Relaxed surfaces of YB3F12 (R3c)

Miller indices refer to the conventional cell with roughly a = 8.1 Å, c = 22.8 Å. A slab's termination, or an adsorbate's site, needn't be the most stable one. Unless it was free, the lattice is the bulk crystal's, which may come from another functional.

A (01-18) slab (24 B, 96 F and 8 Y atoms), relaxed in r2SCAN with the first 46 atoms held:
128
Lattice="7.9147 0 0 0 19.9349 0 0 0 26.2902" pbc="T T F"
F 6.392 5.789 11.096
F 1.522 15.756 11.096
F 2.142 3.057 11.211
F 5.772 13.024 11.211
Y 0 2.138 11.382
Y 0 12.105 11.382
B 6.411 4.653 11.79
B 1.503 14.62 11.79
F 3.655 6.696 12.04
F 4.26 16.664 12.04
F 7.707 4.288 12.273
F 0.208 14.255 12.273
F 7.632 0.103 12.497
F 0.282 10.071 12.497
F 3.759 2.237 12.642
B 2.607 2.899 12.554
F 4.156 12.204 12.642
B 5.307 12.867 12.554
F 5.522 4.691 12.913
F 2.392 14.659 12.913
F 2.695 4.211 13.122
F 5.22 14.179 13.122
F 1.503 2.231 13.169
F 6.412 12.198 13.169
F 6.62 1.901 13.312
F 1.295 11.869 13.312
B 6.81 0.512 13.593
B 1.104 10.479 13.593
F 2.237 9.786 13.695
F 5.678 19.754 13.695
F 5.817 7.188 13.752
F 5.48 9.472 13.832
F 2.097 17.156 13.752
F 2.435 19.439 13.832
F 1.815 6.74 13.947
F 6.1 16.707 13.947
Y 3.957 5.821 14.118
Y 3.957 15.788 14.118
B 5.46 8.336 14.526
B 2.454 18.303 14.526
F 7.612 0.412 14.776
F 0.302 10.379 14.776
F 4.165 7.97 15.009
F 3.75 17.938 15.009
F 4.24 3.786 15.233
F 3.675 13.753 15.233
F 3.855 7.684 6.988
F 4.06 17.652 6.988
F 5.693 2.166 8.075
F 2.067 9.826 8.132
F 2.222 12.134 8.075
F 5.848 19.794 8.132
F 0.526 5.587 8.347
F 5.985 9.409 8.336
F 7.388 15.554 8.347
F 1.93 19.377 8.336
F 2.32 4.17 8.467
F 5.595 14.138 8.467
Y 3.884 8.539 8.744
Y 4.03 18.507 8.744
B 5.582 1.082 8.84
B 1.093 4.49 8.752
B 2.333 11.049 8.84
B 6.821 14.458 8.752
F 4.27 0.851 9.349
F 3.645 10.819 9.349
F 0.331 3.579 9.397
F 7.584 13.546 9.397
F 3.818 6.476 9.749
F 7.735 8.667 9.651
B 6.571 9.312 9.651
F 4.096 16.444 9.749
F 0.18 18.635 9.651
B 1.344 19.28 9.651
F 6.479 1.114 9.95
F 1.436 11.081 9.95
F 1.227 0.687 10.137
F 6.687 10.655 10.137
F 5.545 8.674 10.395
F 2.369 18.642 10.395
F 2.535 8.093 10.589
F 5.38 18.061 10.589
F 1.874 5.886 10.818
B 2.918 6.738 10.846
F 6.04 15.853 10.818
B 4.997 16.705 10.846
F 6.064 3.499 10.998
F 1.851 13.467 10.998
B 1.354 6.581 15.313
B 6.56 16.548 15.313
F 0.205 5.919 15.379
F 7.71 15.887 15.379
F 6.49 3.6 15.632
F 6.333 8.377 15.642
F 1.424 13.567 15.632
F 1.582 18.345 15.642
F 5.349 5.607 15.865
F 2.464 5.917 15.903
F 1.255 7.884 15.889
F 2.565 15.575 15.865
F 5.45 15.884 15.903
F 6.659 17.851 15.889
F 1.356 2.861 16.049
F 6.559 12.828 16.049
B 5.354 4.138 16.114
B 2.561 14.106 16.114
F 4.592 1.266 16.385
F 3.322 11.234 16.385
Y 7.835 9.462 16.948
Y 0.079 19.429 16.948
F 1.89 0.827 17.009
F 6.024 10.794 17.009
B 1.253 2.177 17.2
B 6.661 12.144 17.2
F 7.772 1.695 17.398
F 5.064 3.877 17.398
F 0.143 11.662 17.398
F 2.85 13.844 17.398
B 4.844 0.912 17.611
B 3.071 10.879 17.611
F 2.129 9.909 17.763
F 5.786 19.876 17.763
F 1.706 2.748 18.314
F 6.209 12.715 18.314
F 7.51 8.438 18.574
F 0.405 18.405 18.574
F 4.258 1.353 18.669
F 3.657 11.321 18.669
